Relaxed point defects in Rb2SnI2Cl2 (I4/mmm)

Each is one defect in a periodic cell, named by the atoms that it adds and removes. Nearby atoms may have rearranged, and its site needn't be the most stable one. Unless it was free, the lattice is the bulk crystal's, which may come from another functional.

One Cl vacancy (Cl15I16Rb16Sn8, charge +1), loosely relaxed in r2SCAN+rVV10:
55
Lattice="-10.9596 0 0 0 -10.9596 0 -5.4798 -5.4798 18.2579" pbc="T T T"
Cl -8.226 -10.952 0.005
Cl -10.957 -2.729 0.004
Rb -8.145 -2.744 2.398
Rb -2.813 -2.741 2.398
Rb -8.034 -8.232 2.468
Rb -2.925 -8.223 2.469
I -5.475 -10.997 3.136
I -10.968 -10.878 3.084
I -10.958 -5.575 3.079
I -5.484 -5.461 3.134
I -8.227 -8.215 6.01
I -2.732 -8.216 6.013
I -8.239 -2.735 5.967
I -2.717 -2.739 5.967
Rb -10.96 -10.96 6.802
Rb -5.479 -10.964 6.83
Rb -10.96 -5.477 6.802
Rb -5.481 -5.475 6.828
Cl -8.22 -10.959 9.127
Cl -2.74 -10.96 9.127
Sn -13.701 -8.22 9.145
Cl -10.96 -8.22 9.141
Sn -8.219 -8.219 9.144
Cl -5.48 -8.219 9.128
Cl -8.219 -5.48 9.127
Cl -2.741 -5.48 9.128
Cl -10.959 -2.739 9.129
Sn -8.22 -2.74 9.109
Cl -5.479 -2.74 9.112
Sn -2.738 -2.74 9.109
Rb -10.96 -10.954 11.425
Rb -5.48 -10.957 11.447
Rb -10.959 -5.484 11.424
Rb -5.479 -5.484 11.452
I -13.71 -13.704 12.242
I -8.208 -13.704 12.243
I -13.719 -8.22 12.287
I -8.201 -8.222 12.286
I -10.962 -10.936 15.115
I -10.962 -5.503 15.115
I -5.487 -11.036 15.176
I -5.473 -5.407 15.168
Rb -13.517 -13.698 15.785
Rb -8.41 -13.696 15.785
Rb -13.626 -8.22 15.855
Rb -8.296 -8.216 15.854
Cl -8.187 -16.42 18.245
Cl -10.96 -13.703 18.256
Cl -13.708 -10.992 18.25
Sn -10.964 -10.956 18.254
Cl -8.188 -10.987 18.254
Sn -5.484 -10.918 18.256
Cl -10.958 -8.223 18.255
Sn -16.436 -5.502 18.254
Sn -10.957 -5.491 18.254

One Cl vacancy (Cl15I16Rb16Sn8, charge -1), relaxed in r2SCAN+rVV10:
55
Lattice="-10.9596 0 0 0 -10.9596 0 -5.4798 -5.4798 18.2579" pbc="T T T"
Sn -5.47 -10.957 -0.001
Cl -2.749 -10.765 0.003
Cl -5.493 -8.224 -0.001
Sn -10.955 -6.342 -0.001
Cl -2.723 -5.779 0.001
Cl -0.006 -2.765 -0.001
Rb -8.541 -2.726 2.152
Rb -2.429 -2.744 2.153
Rb -8.068 -8.209 2.381
Rb -2.893 -8.234 2.387
I -10.963 -5.8 3.148
I -5.49 -10.95 3.158
I -10.951 -10.64 3.15
I -5.476 -5.488 3.156
I -8.266 -2.739 5.901
I -2.704 -2.735 5.903
I -8.181 -8.219 6.066
I -2.786 -8.219 6.071
Rb -10.962 -10.925 6.74
Rb -10.961 -5.508 6.737
Rb -5.481 -10.972 6.764
Rb -5.484 -5.467 6.763
Cl -8.22 -10.959 9.125
Cl -2.739 -10.96 9.125
Cl -8.219 -5.479 9.124
Cl -2.74 -5.48 9.128
Cl -10.959 -2.739 9.079
Sn -8.229 -2.739 9.062
Cl -5.479 -2.738 9.076
Sn -2.731 -2.74 9.064
Sn -13.707 -8.22 9.19
Cl -10.959 -8.219 9.173
Sn -8.209 -8.22 9.187
Cl -5.479 -8.22 9.175
Rb -5.476 -10.991 11.515
Rb -10.957 -10.946 11.49
Rb -10.955 -5.492 11.487
Rb -5.477 -5.45 11.514
I -13.654 -13.696 12.187
I -8.257 -13.699 12.184
I -13.73 -8.225 12.351
I -8.175 -8.223 12.351
I -5.486 -11.281 15.105
I -10.954 -10.976 15.095
I -10.957 -5.471 15.101
I -5.478 -5.173 15.104
Rb -13.548 -13.692 15.87
Rb -8.37 -13.714 15.868
Rb -14.023 -8.21 16.101
Rb -7.911 -8.226 16.1
Cl -13.724 -16.179 18.25
Sn -16.431 -15.573 18.255
Cl -13.694 -11.137 18.254
Sn -10.96 -10.97 18.255
Cl -10.905 -8.223 18.253

One I vacancy (Cl16I15Rb16Sn8, charge +1), relaxed in r2SCAN+rVV10:
55
Lattice="-10.9596 0 0 0 -10.9596 0 -5.4798 -5.4798 18.2579" pbc="T T T"
Cl -10.951 -2.75 0.036
Sn -10.953 -10.969 0.068
Cl -8.22 -10.954 0.063
Cl -2.713 -10.972 0.056
Cl -10.963 -8.257 0.09
Rb -8.066 -8.077 2.319
Rb -2.885 -8.072 2.318
Rb -8.065 -2.897 2.317
Rb -2.889 -2.895 2.316
I -5.473 -10.965 3.122
I -10.958 -5.47 3.117
I -5.477 -5.486 3.158
I -8.308 -8.313 5.939
I -2.65 -8.309 5.937
I -8.303 -2.651 5.943
I -2.651 -2.65 5.941
Rb -5.477 -10.962 6.778
Rb -10.958 -5.482 6.78
Rb -5.477 -5.48 6.799
Rb -10.958 -10.963 6.942
Sn -8.217 -8.221 9.109
Cl -5.477 -8.208 9.06
Sn -2.737 -8.22 9.111
Cl -8.205 -5.481 9.056
Cl -2.746 -5.48 9.055
Sn -8.217 -2.741 9.112
Cl -5.477 -2.75 9.061
Sn -2.737 -2.74 9.11
Cl -10.957 -13.692 9.169
Cl -13.689 -10.96 9.175
Cl -8.228 -10.961 9.17
Cl -10.957 -8.229 9.168
Rb -5.478 -5.481 11.418
Rb -10.958 -10.961 11.459
Rb -5.477 -10.961 11.456
Rb -10.958 -5.481 11.457
I -8.167 -13.757 12.255
I -13.736 -13.743 12.25
I -13.746 -8.168 12.256
I -8.177 -8.178 12.252
I -10.956 -10.96 15.101
I -5.474 -10.971 15.123
I -10.958 -5.48 15.119
I -5.468 -5.467 15.422
Rb -13.654 -13.666 15.89
Rb -8.254 -13.665 15.888
Rb -13.661 -8.26 15.889
Rb -8.25 -8.258 15.887
Cl -10.952 -13.699 18.234
Cl -13.692 -10.968 18.236
Sn -10.957 -10.964 18.193
Cl -8.221 -10.959 18.232
Sn -5.476 -10.968 18.244
Cl -10.962 -8.228 18.232
Sn -10.953 -5.484 18.244

One I vacancy (Cl16I15Rb16Sn8, charge -1), relaxed in r2SCAN+rVV10:
55
Lattice="-10.9596 0 0 0 -10.9596 0 -5.4798 -5.4798 18.2579" pbc="T T T"
Sn -5.472 -10.966 0.033
Sn -10.956 -5.486 0.034
Cl -8.272 -10.974 0.098
Cl -2.67 -10.958 0.094
Cl -10.966 -8.288 0.102
Cl -10.94 -2.685 0.091
Sn -10.954 -10.969 0.936
Rb -8.155 -8.165 2.234
Rb -2.784 -8.178 2.23
Rb -8.166 -2.793 2.233
Rb -2.796 -2.806 2.235
I -5.473 -10.971 3.169
I -10.959 -5.481 3.169
I -5.476 -5.485 3.157
I -8.25 -8.251 5.925
I -2.714 -8.249 5.937
I -8.246 -2.717 5.936
I -2.71 -2.705 5.927
Rb -10.96 -10.962 6.537
Rb -5.479 -10.96 6.762
Rb -10.959 -5.481 6.762
Rb -5.477 -5.481 6.753
Sn -8.226 -13.691 9.104
Cl -8.222 -10.959 9.088
Cl -2.731 -10.963 9.095
Sn -13.688 -8.229 9.104
Cl -10.955 -8.229 9.091
Sn -8.224 -8.226 9.099
Cl -5.475 -8.226 9.086
Cl -8.225 -5.479 9.09
Cl -2.73 -5.483 9.081
Cl -10.959 -2.731 9.089
Cl -5.479 -2.733 9.086
Sn -2.731 -2.734 9.099
Rb -5.478 -5.476 11.411
Rb -10.96 -10.957 11.488
Rb -5.478 -10.958 11.487
Rb -10.958 -5.478 11.492
I -13.673 -13.675 12.225
I -8.245 -13.663 12.231
I -13.675 -8.242 12.226
I -8.24 -8.243 12.226
I -5.472 -5.486 14.916
I -10.96 -10.958 15.104
I -5.47 -10.967 15.108
I -10.949 -5.482 15.102
Rb -13.903 -13.919 15.992
Rb -7.998 -13.918 15.99
Rb -13.897 -8.017 15.993
Rb -7.999 -8.018 15.991
Sn -10.956 -10.966 18.163
Cl -8.217 -10.966 18.247
Cl -10.952 -13.704 18.251
Cl -13.695 -10.967 18.255
Cl -10.963 -8.226 18.251

One Sn vacancy (Cl16I16Rb16Sn7, charge -2), relaxed in r2SCAN+rVV10:
55
Lattice="-10.9596 0 0 0 -10.9596 0 -5.4798 -5.4798 18.2579" pbc="T T T"
Cl -8.232 -10.958 -0.001
Cl -10.954 -8.24 0.001
Cl -8.214 -5.472 -0.001
Sn -5.478 -5.483 -0.001
Cl -2.743 -5.492 -0.002
Cl -5.493 -2.748 0
Sn -5.478 -0.004 -0.001
Rb -8.43 -8.436 2.197
Rb -2.525 -8.44 2.193
Rb -8.425 -2.539 2.19
Rb -2.522 -2.532 2.195
I -5.482 -5.486 3.142
I -5.471 -10.96 3.184
I -10.954 -5.478 3.182
I -10.956 -10.965 3.309
I -8.195 -8.194 5.997
I -2.772 -8.189 5.993
I -8.187 -2.775 5.994
I -2.767 -2.764 5.994
Rb -10.96 -5.48 6.749
Rb -5.48 -5.479 6.705
Rb -10.961 -10.961 6.794
Rb -5.482 -10.96 6.751
Cl -5.479 -13.691 9.14
Cl -8.21 -10.96 9.115
Cl -2.749 -10.96 9.116
Cl -10.959 -8.21 9.115
Sn -8.219 -8.22 9.128
Cl -5.479 -8.229 9.141
Sn -2.739 -8.22 9.127
Cl -13.691 -5.48 9.138
Cl -8.228 -5.479 9.142
Cl -10.959 -2.75 9.115
Sn -8.219 -2.74 9.128
Sn -2.739 -2.74 9.127
Rb -5.478 -10.959 11.504
Rb -10.959 -5.48 11.504
Rb -5.478 -5.479 11.461
Rb -10.958 -10.96 11.551
I -13.669 -13.674 12.261
I -8.252 -13.666 12.262
I -13.664 -8.252 12.26
I -8.245 -8.244 12.259
I -5.477 -5.482 14.944
I -10.964 -10.952 15.111
I -5.48 -10.969 15.071
I -10.966 -5.483 15.072
Rb -13.913 -13.916 16.059
Rb -8.004 -13.915 16.064
Rb -13.904 -8.013 16.06
Rb -8.007 -8.01 16.057
Cl -10.942 -13.697 18.255
Sn -16.437 -10.962 18.255
Cl -5.48 -8.208 18.252
Cl -8.201 -5.489 18.256

One interstitial Cl atom (Cl17I16Rb16Sn8, charge +1), loosely relaxed in r2SCAN+rVV10:
57
Lattice="-10.9596 0 0 0 -10.9596 0 -5.4798 -5.4798 18.2579" pbc="T T T"
Cl -9.43 -8.219 0.032
Cl -5.478 -8.164 -0.001
Sn -0.047 -6.001 0.001
Sn -5.453 -5.412 0.002
Cl -2.811 -5.07 0.038
Cl -5.501 -2.724 -0.002
Cl -2.873 -0.278 0.006
Rb -8.476 -2.764 2.255
Rb -2.453 -2.679 2.301
Rb -3.032 -8.266 2.672
Rb -7.9 -8.201 2.694
I -5.459 -5.354 3.018
I -5.51 -11.077 3.053
I -10.932 -10.723 3.108
I -10.97 -5.77 3.104
I -8.199 -2.778 5.886
I -2.753 -2.741 5.923
I -8.173 -8.23 6.169
I -2.809 -8.211 6.155
Rb -5.484 -10.99 6.798
Rb -10.961 -10.948 6.753
Rb -10.961 -5.505 6.757
Rb -5.48 -5.459 6.805
Cl -10.964 -2.745 9.013
Sn -8.228 -2.743 8.996
Sn -2.734 -2.742 9.031
Cl -8.219 -10.962 9.115
Cl -2.741 -10.963 9.123
Cl -13.7 -5.483 9.137
Cl -8.22 -5.482 9.13
Cl -5.484 -2.743 9.086
Sn -13.706 -8.224 9.236
Cl -10.956 -8.222 9.171
Sn -8.212 -8.222 9.248
Cl -5.476 -8.219 9.238
Rb -5.479 -10.979 11.505
Rb -10.959 -10.932 11.454
Rb -10.964 -5.506 11.455
Rb -5.477 -5.462 11.491
I -13.635 -13.688 12.116
I -8.269 -13.677 12.071
I -13.69 -8.24 12.344
I -8.234 -8.209 12.361
I -5.461 -5.242 15.14
I -5.494 -11.254 15.16
I -10.901 -10.849 15.245
I -10.995 -5.606 15.196
Rb -8.529 -13.79 15.54
Rb -13.39 -13.688 15.609
Rb -13.972 -8.248 15.968
Rb -7.953 -8.179 15.984
Cl -7.054 -13.648 18.222
Cl -13.548 -10.659 18.234
Cl -13.669 -5.831 18.23
Sn -16.397 -16.083 18.253
Cl -5.48 -8.101 18.255
Sn -10.974 -5.499 18.254

One interstitial Cl atom (Cl17I16Rb16Sn8, charge -1), relaxed in r2SCAN+rVV10:
57
Lattice="-10.9596 0 0 0 -10.9596 0 -5.4798 -5.4798 18.2579" pbc="T T T"
Sn -5.453 -0.004 0
Sn -0.028 -0.002 0.001
Cl -2.742 -5.499 0.237
Rb -8.218 -8.418 2.303
Rb -8.217 -2.559 2.297
Rb -2.758 -7.982 2.597
Rb -2.723 -2.993 2.592
I -6.072 -5.49 2.947
I -10.368 -5.489 2.953
I -10.97 -10.966 3.147
I -5.467 -10.968 3.144
Cl -2.741 -5.485 4.56
I -8.223 -8.208 5.981
I -8.218 -2.752 5.98
I -2.744 -8.818 6.173
I -2.741 -2.149 6.174
Rb -11.208 -5.462 6.53
Rb -5.239 -5.498 6.527
Rb -10.774 -10.963 6.825
Rb -5.673 -10.962 6.825
Cl -2.747 -5.482 8.886
Sn -8.223 -8.193 9.125
Sn -8.22 -2.768 9.124
Sn -13.702 -13.662 9.168
Cl -10.958 -13.675 9.151
Cl -5.485 -13.669 9.161
Cl -8.225 -10.961 9.182
Sn -13.702 -8.259 9.167
Cl -5.485 -8.253 9.155
Cl -10.958 -8.245 9.164
Cl -8.218 -5.481 9.155
Cl -13.699 -10.961 9.634
Rb -10.967 -5.483 11.428
Rb -5.477 -5.479 11.428
Rb -10.902 -10.963 11.482
Rb -5.539 -10.959 11.484
I -13.697 -13.906 12.341
I -8.217 -13.741 12.265
I -8.22 -8.189 12.267
I -13.711 -8.019 12.338
I -10.761 -10.958 15.039
I -5.695 -10.952 15.044
I -10.923 -5.483 15.116
I -5.529 -5.47 15.117
Rb -13.701 -13.754 15.901
Rb -13.703 -8.156 15.898
Rb -8.224 -13.69 15.96
Rb -8.224 -8.223 15.957
Cl -13.701 -10.944 17.747
Cl -8.22 -16.421 18.233
Cl -16.394 -13.707 18.223
Cl -11.01 -13.705 18.224
Sn -16.402 -10.963 18.216
Sn -10.999 -10.962 18.212
Cl -16.427 -8.22 18.231
Cl -10.969 -8.218 18.228
Cl -13.7 -5.495 18.197

One interstitial I atom (Cl16I17Rb16Sn8, charge +1), loosely relaxed in r2SCAN+rVV10:
57
Lattice="-10.9596 0 0 0 -10.9596 0 -5.4798 -5.4798 18.2579" pbc="T T T"
Cl -2.804 -10.591 0.012
Cl -0.379 -2.72 0.007
Rb -3.237 -8.014 2.076
Rb -8.113 -2.891 2.316
Rb -2.807 -2.7 2.332
Rb -8.117 -7.758 2.359
I -5.548 -11.015 3.066
I -11.032 -5.406 3.068
I -5.429 -5.279 3.091
I -9.896 -10.849 3.272
I -12.147 -9.5 4.526
I -3.512 -8.211 5.798
I -2.582 -2.823 5.944
I -7.845 -8.204 5.966
I -8.161 -2.912 5.953
Rb -5.554 -11.207 6.738
Rb -10.776 -5.566 6.695
Rb -5.459 -5.295 6.759
Rb -10.69 -11.448 7.04
Cl -10.859 -8.195 8.81
Cl -5.387 -13.66 9.084
Cl -13.374 -11.096 9.079
Sn -13.611 -8.36 9.099
Sn -8.107 -8.329 9.069
Cl -7.912 -5.599 9.143
Cl -2.88 -5.629 9.064
Sn -13.607 -2.883 9.103
Cl -8.212 -11.092 9.172
Cl -10.863 -3.116 9.167
Sn -8.109 -2.893 9.161
Cl -5.367 -8.557 9.299
Rb -10.828 -11.141 11.448
Rb -10.834 -5.628 11.44
Rb -5.423 -11.118 11.465
Rb -5.375 -5.644 11.475
I -13.46 -8.343 12.099
I -8.067 -13.862 12.239
I -13.655 -13.831 12.205
I -8.252 -8.316 12.209
I -10.981 -10.97 15.04
I -5.423 -10.907 15.058
I -10.976 -5.449 15.067
I -5.46 -5.487 15.211
Rb -13.643 -8.255 15.723
Rb -8.265 -13.729 15.807
Rb -13.674 -13.623 15.788
Rb -8.179 -8.237 15.793
Cl -8.219 -11.228 18.032
Sn -10.956 -10.886 18.114
Cl -10.581 -8.166 18.102
Sn -16.406 -16.42 18.213
Cl -15.969 -13.693 18.205
Cl -11.307 -13.641 18.2
Sn -5.482 -10.941 18.18
Cl -13.689 -10.62 18.156
Cl -13.78 -6.042 18.166
Sn -11.007 -5.471 18.192

One interstitial I atom (Cl16I17Rb16Sn8, charge -1), relaxed in r2SCAN+rVV10:
57
Lattice="-10.9596 0 0 0 -10.9596 0 -5.4798 -5.4798 18.2579" pbc="T T T"
Cl -2.738 -10.646 0.041
Cl -5.162 -2.752 0.034
Cl -2.75 -5.83 0.195
Rb -8.177 -2.666 2.236
Rb -8.224 -8.522 2.26
Rb -2.712 -2.648 2.444
Rb -2.815 -8.254 2.525
I -10.238 -5.58 2.892
I -6.143 -5.632 2.916
I -10.905 -10.997 3.106
I -5.517 -10.983 3.115
I -2.704 -5.412 4.578
I -8.236 -8.238 5.942
I -8.205 -2.708 5.939
I -2.77 -8.9 6.148
I -2.799 -1.96 6.165
Rb -10.863 -5.475 6.663
Rb -5.521 -5.488 6.662
Rb -10.769 -10.951 6.799
Rb -5.725 -10.926 6.809
Cl -2.714 -5.464 8.856
Cl -10.95 -13.646 9.082
Sn -2.741 -13.632 9.073
Cl -10.955 -8.233 9.108
Sn -8.228 -8.197 9.115
Cl -5.491 -8.199 9.122
Sn -2.742 -8.239 9.078
Cl -8.24 -5.468 9.055
Sn -8.22 -2.742 9.115
Cl -5.488 -13.684 9.153
Cl -8.216 -10.949 9.206
Cl -13.706 -10.942 9.625
Rb -11.009 -5.464 11.389
Rb -5.419 -5.451 11.394
Rb -10.941 -10.962 11.471
Rb -5.517 -10.947 11.462
I -8.24 -13.77 12.231
I -8.239 -8.136 12.218
I -13.666 -13.867 12.294
I -13.701 -8.015 12.267
I -5.665 -10.957 15.006
I -10.796 -10.944 15.019
I -10.877 -5.527 15.087
I -5.577 -5.511 15.075
Rb -13.693 -13.614 15.821
Rb -13.735 -8.141 15.765
Rb -8.226 -13.649 15.914
Rb -8.222 -8.278 15.871
Cl -13.703 -10.699 17.749
Cl -16.135 -13.728 18.119
Cl -11.246 -13.731 18.12
Cl -13.701 -5.749 18.128
Sn -16.407 -10.992 18.233
Sn -10.991 -10.989 18.234
Cl -5.766 -8.237 18.246
Sn -10.935 -5.502 18.205
Sn -5.495 -5.498 18.202

One interstitial Rb atom (Cl16I16Rb17Sn8, charge +1), relaxed in r2SCAN+rVV10:
57
Lattice="-10.9596 0 0 0 -10.9596 0 -5.4798 -5.4798 18.2579" pbc="T T T"
Cl -5.473 -8.221 0.023
Cl -0.026 -8.219 0.006
Cl -5.453 -2.745 0.006
Cl -0.016 -2.742 0.018
Sn -10.967 -5.481 0.113
Sn -5.477 -5.482 0.112
Cl -2.741 -5.483 0.915
Rb -2.737 -8.63 2.201
Rb -2.746 -2.336 2.2
Rb -8.217 -8.356 2.313
Rb -8.223 -2.608 2.309
I -10.885 -10.964 3.113
I -5.56 -10.966 3.12
I -10.443 -5.486 3.237
I -5.998 -5.471 3.237
Rb -2.739 -5.482 4.501
I -2.736 -8.694 5.884
I -2.748 -2.267 5.885
I -8.222 -8.298 6.01
I -8.225 -2.667 6.007
Rb -10.845 -10.964 6.814
Rb -5.603 -10.961 6.816
Rb -10.582 -5.486 6.924
Rb -5.859 -5.477 6.92
Cl -2.744 -5.483 8.299
Sn -2.741 -8.218 9.028
Sn -2.742 -2.748 9.027
Cl -10.963 -8.197 9.12
Cl -5.48 -8.213 9.11
Cl -10.963 -2.754 9.108
Cl -5.48 -2.758 9.119
Sn -8.222 -13.669 9.19
Cl -8.228 -10.964 9.214
Sn -8.219 -8.257 9.189
Cl -13.695 -10.962 9.285
Cl -8.218 -5.483 9.266
Rb -10.999 -10.958 11.537
Rb -5.439 -10.962 11.537
Rb -10.908 -5.485 11.48
Rb -5.526 -5.476 11.478
I -13.693 -13.849 12.168
I -13.701 -8.07 12.169
I -8.23 -13.665 12.288
I -8.207 -8.27 12.285
I -11.017 -5.469 15.094
I -5.435 -5.49 15.091
I -10.81 -10.969 15.219
I -5.641 -10.948 15.22
Rb -13.708 -13.653 15.847
Rb -13.704 -8.269 15.848
Rb -8.222 -13.756 15.893
Rb -8.232 -8.168 15.891
Cl -13.701 -10.96 18.087
Cl -8.221 -5.482 18.1
Sn -16.406 -5.484 18.184
Cl -13.701 -5.483 18.166
Sn -10.997 -5.481 18.187

One interstitial Sn atom (Cl16I16Rb16Sn9, charge +2), loosely relaxed in r2SCAN+rVV10:
57
Lattice="-10.9596 0 0 0 -10.9596 0 -5.4798 -5.4798 18.2579" pbc="T T T"
Cl -5.482 -8.221 0.011
Sn -10.944 -5.481 0.043
Sn -5.497 -5.482 0.04
Cl -10.964 -2.742 0.021
Cl -8.222 -10.966 0.06
Cl -2.742 -5.487 0.43
Rb -2.738 -8.655 2.067
Rb -2.741 -2.3 2.069
Rb -8.216 -8.359 2.369
Rb -8.221 -2.606 2.374
I -5.442 -10.963 3.181
I -10.997 -10.948 3.179
I -5.879 -5.478 3.348
I -10.551 -5.484 3.352
Sn -2.74 -5.48 3.808
I -2.745 -7.703 5.74
I -2.743 -3.253 5.738
I -8.223 -8.23 6.042
I -8.228 -2.739 6.034
Rb -10.764 -10.962 6.814
Rb -5.685 -10.963 6.819
Rb -10.724 -5.484 7.003
Rb -5.72 -5.482 7.005
Cl -2.736 -10.958 8.7
Cl -5.471 -13.686 9.142
Cl -10.975 -8.227 9.138
Sn -13.699 -13.701 9.162
Cl -10.967 -13.695 9.153
Sn -8.219 -13.693 9.197
Cl -8.229 -10.963 9.182
Sn -13.705 -8.224 9.16
Sn -8.225 -8.234 9.199
Cl -5.48 -8.244 9.153
Cl -8.217 -5.483 9.275
Cl -13.712 -5.479 9.409
Rb -10.852 -10.965 11.522
Rb -5.589 -10.96 11.524
Rb -10.92 -5.483 11.509
Rb -5.528 -5.484 11.512
I -13.701 -13.47 12.122
I -13.695 -8.459 12.122
I -8.211 -13.692 12.309
I -8.224 -8.238 12.309
I -11.124 -5.478 15.116
I -5.326 -5.5 15.107
I -10.86 -10.974 15.241
I -5.587 -10.939 15.244
Rb -13.709 -13.656 15.895
Rb -8.217 -13.709 15.892
Rb -13.696 -8.266 15.899
Rb -8.229 -8.208 15.89
Cl -8.223 -5.48 17.974
Cl -5.481 -13.701 18.244
Cl -13.7 -10.958 18.204
Sn -16.402 -5.484 18.177
Sn -11.001 -5.48 18.181
Cl -10.956 -8.221 18.255

Sn in place of one Rb atom (Cl16I16Rb15Sn9, charge +1), loosely relaxed in r2SCAN+rVV10:
56
Lattice="-10.9596 0 0 0 -10.9596 0 -5.4798 -5.4798 18.2579" pbc="T T T"
Sn -5.483 -10.963 0.018
Cl -5.483 -8.22 0.029
Cl 0 -8.231 0.003
Sn -10.963 -5.484 0.017
Cl -8.219 -5.484 0.024
Sn -5.482 -5.483 0.017
Cl -2.746 -5.484 0.024
Cl -5.482 -2.747 0.02
Cl -0.002 -2.735 0
Cl -2.735 -0.004 0.012
Rb -8.195 -8.198 2.331
Rb -2.77 -8.196 2.338
Rb -8.192 -2.774 2.332
Rb -2.766 -2.769 2.331
I -5.482 -10.963 3.167
I -10.961 -5.483 3.167
I -5.476 -5.477 3.24
I -10.948 -10.972 3.267
I -8.666 -8.666 5.966
I -2.291 -8.68 5.963
I -8.654 -2.311 5.963
I -2.303 -2.305 5.959
Sn -10.955 -10.969 6.204
Rb -5.478 -10.958 6.802
Rb -10.966 -5.487 6.802
Rb -5.495 -5.464 6.824
Cl -5.477 -8.191 8.804
Cl -8.21 -5.478 8.814
Cl -2.768 -5.481 8.806
Cl -5.488 -2.752 8.814
Sn -13.681 -13.672 9.153
Sn -8.254 -13.666 9.154
Sn -13.674 -8.246 9.154
Sn -8.247 -8.24 9.153
Cl -10.968 -13.766 9.42
Cl -8.151 -10.958 9.418
Cl -2.839 -10.961 9.418
Cl -10.957 -8.128 9.415
Rb -5.478 -5.48 11.375
Rb -5.493 -10.96 11.533
Rb -10.972 -10.949 11.461
Rb -10.96 -5.469 11.531
I -8.061 -13.855 12.237
I -13.852 -13.849 12.236
I -13.845 -8.068 12.243
I -8.066 -8.071 12.235
I -10.964 -10.966 15.141
I -5.477 -10.956 15.157
I -10.957 -5.477 15.156
I -5.502 -5.47 15.237
Rb -13.682 -13.681 15.914
Rb -8.245 -13.679 15.916
Rb -13.683 -8.242 15.911
Rb -8.244 -8.242 15.912
Cl -13.711 -5.482 18.25
Sn -5.484 -5.483 18.197
